Relaxed structures: Pm-3m CuAu3(111) on Fm-3m Cu(111)

3 cells of CuAu3(111) on 16 of Cu(111), with [11-2] along [10-1]; the film is strained by +3.1% and +3.1% in the plane and −3.2% along its normal. The learned potential PET-MAD placed the film on the substrate, for up to three pairs of terminations. DFT then relaxed up to 6 Å on each side of the interface, with the rest of the substrate held and the rest of the film rigid, and the same atoms of each slab alone.

The interface (45 Au and 111 Cu atoms), relaxed in r2SCAN+rVV10:
156
Lattice="10.0957 0 0 -5.0479 8.7432 0 0 0 34.56" pbc="T T F"
Cu 1.262 0.724 6.581
Cu 3.787 0.724 6.581
Cu 6.31 0.724 6.581
Cu 8.834 0.724 6.581
Cu 0.001 2.909 6.581
Cu 2.524 2.909 6.581
Cu 5.048 2.909 6.581
Cu 7.572 2.909 6.581
Cu -1.261 5.095 6.581
Cu 1.262 5.095 6.581
Cu 3.786 5.095 6.581
Cu 6.31 5.095 6.581
Cu -2.523 7.281 6.581
Cu 0.001 7.281 6.581
Cu 2.525 7.281 6.581
Cu 5.048 7.281 6.581
Cu 0 1.452 8.608
Cu 2.524 1.452 8.608
Cu 5.048 1.452 8.608
Cu 7.572 1.452 8.608
Cu -1.262 3.638 8.608
Cu 1.262 3.638 8.608
Cu 3.786 3.638 8.608
Cu 6.31 3.638 8.608
Cu -2.524 5.824 8.608
Cu 0 5.824 8.608
Cu 2.524 5.824 8.608
Cu 5.048 5.824 8.608
Cu -3.786 8.009 8.608
Cu -1.262 8.009 8.608
Cu 1.262 8.009 8.608
Cu 3.786 8.009 8.608
Cu 0.005 0.002 10.641
Cu 2.529 0.002 10.641
Cu 5.053 0.002 10.641
Cu 7.577 0.002 10.641
Cu -1.257 2.188 10.641
Cu 1.267 2.188 10.641
Cu 3.791 2.188 10.641
Cu 6.315 2.188 10.641
Cu -2.519 4.374 10.641
Cu 0.005 4.374 10.641
Cu 2.529 4.374 10.641
Cu 5.053 4.374 10.641
Cu -3.781 6.559 10.641
Cu -1.257 6.559 10.641
Cu 1.267 6.559 10.641
Cu 3.791 6.559 10.641
Cu 1.271 0.732 12.676
Cu 3.792 0.729 12.696
Cu 6.312 0.733 12.676
Cu 8.839 0.726 12.692
Cu 0.007 2.916 12.691
Cu 2.528 2.917 12.695
Cu 5.054 2.919 12.696
Cu 7.575 2.919 12.69
Cu -1.256 5.101 12.675
Cu 1.265 5.1 12.689
Cu 3.792 5.099 12.676
Cu 6.315 5.099 12.692
Cu -2.516 7.288 12.691
Cu 0.002 7.29 12.692
Cu 2.533 7.291 12.693
Cu 5.048 7.291 12.692
Cu 0.033 1.437 14.725
Cu 7.575 1.446 14.723
Cu 2.539 1.452 14.742
Cu 5.068 1.451 14.744
Cu 3.8 3.643 14.743
Cu -1.245 3.656 14.731
Cu -2.492 5.811 14.732
Cu 0.002 5.82 14.731
Cu 2.554 5.813 14.722
Cu 5.047 5.819 14.724
Cu -3.771 8.028 14.723
Cu 1.28 8.031 14.724
Cu 1.269 3.642 14.767
Cu 6.329 3.641 14.772
Cu -1.251 8.004 14.771
Cu 3.798 8.011 14.788
Cu -1.232 2.181 16.645
Cu -3.766 6.548 16.65
Cu 1.286 6.565 16.646
Cu 2.526 0.01 16.803
Cu 1.278 2.185 16.799
Cu 3.81 2.185 16.754
Cu 6.325 2.183 16.804
Cu -0.01 4.395 16.843
Cu 2.524 4.359 16.802
Cu 5.047 4.379 16.796
Cu -1.255 6.533 16.846
Cu 3.792 6.573 16.843
Cu 0.002 8.733 16.799
Cu 5.04 8.717 16.846
Cu 7.592 0.005 16.855
Cu -2.498 4.364 16.855
Au 1.209 0.739 19.012
Au 6.254 0.739 19.013
Au 6.249 3.65 19.01
Au 1.211 3.653 19.021
Cu -1.312 5.11 19.014
Au 3.717 5.114 19.006
Au -1.332 8.01 19.01
Cu 3.728 8.018 19.016
Au 8.683 2.203 19.108
Au 1.211 6.489 19.112
Au 6.252 6.651 19.119
Cu 3.67 2.188 19.164
Au 4.565 0.735 21.268
Au 9.615 0.727 21.265
Au 2.005 2.201 21.289
Cu 7.045 2.202 21.289
Au -0.479 3.671 21.273
Au 4.561 3.663 21.266
Cu 2.051 5.088 21.288
Au 7.08 5.099 21.269
Au -0.514 6.585 21.28
Au 4.534 6.556 21.284
Au 2.032 8.046 21.272
Cu -2.999 8.059 21.29
Au 2.87 0.742 23.489
Au 7.918 0.742 23.489
Cu 0.346 2.199 23.489
Au 5.394 2.199 23.489
Au 2.87 3.656 23.489
Au 7.918 3.656 23.489
Au 0.346 5.114 23.489
Cu 5.394 5.114 23.489
Au -2.178 6.571 23.489
Au 2.87 6.571 23.489
Cu 0.346 8.028 23.489
Au 5.394 8.028 23.489
Au 6.23 0.733 25.709
Au 1.181 0.755 25.706
Cu 3.701 2.203 25.731
Au 8.776 2.201 25.705
Au 1.182 3.647 25.709
Au 6.229 3.669 25.706
Cu -1.347 5.117 25.731
Au 3.728 5.115 25.705
Au 1.181 6.583 25.706
Au 6.23 6.562 25.709
Au -1.32 8.029 25.705
Cu 3.701 8.031 25.731
Cu 7.079 2.207 27.816
Cu 2.031 5.122 27.816
Cu -3.017 8.036 27.816
Au 9.581 0.714 27.984
Au 4.53 0.782 27.981
Au 2.069 2.204 27.984
Au 4.533 3.628 27.984
Au -0.518 3.696 27.981
Au 7.117 5.118 27.984
Au -0.515 6.543 27.984
Au 4.53 6.61 27.981
Au 2.069 8.032 27.984

The strained slab of Pm-3m CuAu3(111) alone (45 Au and 15 Cu atoms), relaxed in r2SCAN+rVV10:
60
Lattice="10.0957 0 0 -5.0479 8.7432 0 0 0 22.4" pbc="T T F"
Au 1.207 0.713 6.737
Au 6.256 0.798 6.736
Au 8.707 2.211 6.737
Au 6.255 3.628 6.737
Au 1.208 3.712 6.736
Au 3.66 5.126 6.737
Au 1.207 6.542 6.737
Au 6.256 6.627 6.736
Au -1.388 8.04 6.737
Cu 3.707 2.209 6.915
Cu -1.341 5.124 6.915
Cu 3.707 8.038 6.915
Au 4.556 0.73 8.992
Au 9.595 0.752 8.981
Au 2 2.206 8.992
Cu 7.066 2.202 8.979
Au -0.492 3.645 8.992
Au 4.547 3.667 8.981
Cu 2.018 5.117 8.979
Au 7.048 5.121 8.992
Au -0.501 6.581 8.981
Au 4.556 6.559 8.992
Cu -3.03 8.031 8.979
Au 2 8.035 8.992
Au 2.86 0.745 11.197
Au 7.907 0.745 11.197
Cu 0.336 2.202 11.197
Au 5.383 2.202 11.197
Au 2.86 3.659 11.197
Au 7.907 3.659 11.197
Au 0.336 5.117 11.197
Cu 5.383 5.117 11.197
Au -2.188 6.574 11.197
Au 2.86 6.574 11.197
Cu 0.336 8.031 11.197
Au 5.383 8.031 11.197
Au 6.22 0.736 13.417
Au 1.171 0.758 13.414
Cu 3.69 2.205 13.439
Au 8.766 2.204 13.413
Au 1.172 3.65 13.417
Au 6.219 3.672 13.414
Cu -1.357 5.12 13.439
Au 3.718 5.118 13.413
Au 1.171 6.586 13.414
Au 6.22 6.564 13.417
Au -1.33 8.032 13.413
Cu 3.691 8.034 13.439
Cu 7.069 2.21 15.524
Cu 2.021 5.124 15.524
Cu -3.027 8.039 15.524
Au 9.57 0.717 15.692
Au 4.52 0.785 15.689
Au 2.059 2.206 15.692
Au 4.523 3.631 15.692
Au -0.528 3.699 15.689
Au 7.107 5.121 15.692
Au -0.525 6.545 15.692
Au 4.52 6.613 15.689
Au 2.059 8.035 15.692
